Relaxed surfaces of GeHgBeS4 (I-4)

Miller indices refer to the conventional cell with roughly a = 5.4 Å, c = 9.8 Å. A slab's termination, or an adsorbate's site, needn't be the most stable one. Unless it was free, the lattice is the bulk crystal's, which may come from another functional.

A (001) slab (6 Be, 6 Ge, 6 Hg and 24 S atoms), relaxed in r2SCAN with the first 16 atoms held:
42
Lattice="5.4971 0 0 0 10.9942 0 0 0 28.762" pbc="T T F"
Be 0 2.749 11.944
Be 0 8.246 11.944
S 1.153 1.312 12.993
S 4.344 4.185 12.993
S 1.153 6.809 12.993
S 4.344 9.682 12.993
Ge 0 0 14.381
Hg 2.749 2.749 14.381
Ge 0 5.497 14.381
Hg 2.749 8.246 14.381
S 4.185 1.153 15.769
S 1.312 4.344 15.769
S 4.185 6.65 15.769
S 1.312 9.841 15.769
Be 2.749 0 16.818
Be 2.749 5.497 16.818
S 3.895 3.949 8.008
S 1.604 7.046 8.008
S 1.555 1.475 8.142
S 3.945 9.52 8.144
Be 2.749 10.993 8.128
Hg 0.001 5.498 9.093
Ge 2.805 2.887 9.531
Ge 2.695 8.108 9.531
Hg 0.003 0.002 9.777
S 1.381 3.942 10.848
S 4.118 7.051 10.849
S 3.993 1.596 10.957
S 1.505 9.397 10.957
S 3.82 3.927 17.764
S 4.082 9.628 17.752
S 1.587 1.386 17.899
S 1.61 6.994 17.944
Ge 3.037 8.273 19.106
Ge 2.795 2.586 19.348
Hg 0.012 4.466 19.344
Hg 0.045 0.067 19.459
Be 0.507 7.658 19.587
S 4.317 6.988 20.349
S 1.523 9.136 20.503
S 4.109 1.563 20.751
S 1.775 3.919 20.778

A (001) slab (10 Be, 10 Ge, 10 Hg and 40 S atoms), relaxed in r2SCAN with the first 24 atoms held:
70
Lattice="5.4971 0 0 0 10.9942 0 0 0 38.51" pbc="T T F"
S 4.185 1.153 15.769
S 1.312 4.344 15.769
S 4.185 6.65 15.769
S 1.312 9.841 15.769
Be 2.749 0 16.818
Be 2.749 5.497 16.818
S 1.596 1.436 17.867
S 3.901 4.061 17.867
S 1.596 6.934 17.867
S 3.901 9.558 17.867
Hg 0 0 19.255
Ge 2.749 2.749 19.255
Hg 0 5.497 19.255
Ge 2.749 8.246 19.255
S 4.061 1.596 20.643
S 1.436 3.901 20.643
S 4.061 7.093 20.643
S 1.436 9.399 20.643
Be 0 2.749 21.692
Be 0 8.246 21.692
S 1.153 1.312 22.741
S 4.344 4.185 22.741
S 1.153 6.809 22.741
S 4.344 9.682 22.741
S 3.898 3.946 7.998
S 1.599 7.049 7.997
Be 2.748 0 8.135
S 1.555 1.475 8.152
S 3.942 9.52 8.153
Hg 0 5.498 9.08
Ge 2.814 2.89 9.529
Ge 2.684 8.105 9.529
Hg 0.002 0.001 9.788
S 1.399 3.963 10.843
S 4.098 7.031 10.843
S 4.011 1.616 10.961
S 1.486 9.378 10.961
Be 0.026 2.781 11.94
Be 5.471 8.213 11.94
S 1.153 1.328 12.999
S 4.345 4.194 12.99
S 1.152 6.8 12.99
S 4.344 9.666 12.999
Ge 0 0 14.38
Hg 2.763 2.762 14.383
Ge 0 5.497 14.381
Hg 2.735 8.232 14.383
Ge 5.482 0.004 24.134
Hg 2.762 2.743 24.125
Ge 0.013 5.493 24.127
Hg 2.744 8.243 24.122
S 4.15 1.13 25.544
S 1.366 4.36 25.495
S 4.218 6.682 25.494
S 1.285 9.827 25.52
Be 2.807 5.515 26.552
Be 2.694 10.964 26.581
S 4.111 4.126 27.485
S 3.805 9.419 27.52
S 1.606 6.87 27.64
S 1.6 1.5 27.689
Ge 3.042 2.78 28.834
Ge 2.791 8.075 29.102
Hg 0.002 9.962 29.095
Hg 0.052 5.569 29.201
Be 0.509 2.166 29.333
S 4.316 1.495 30.086
S 1.535 3.644 30.238
S 4.111 7.054 30.5
S 1.764 9.407 30.528
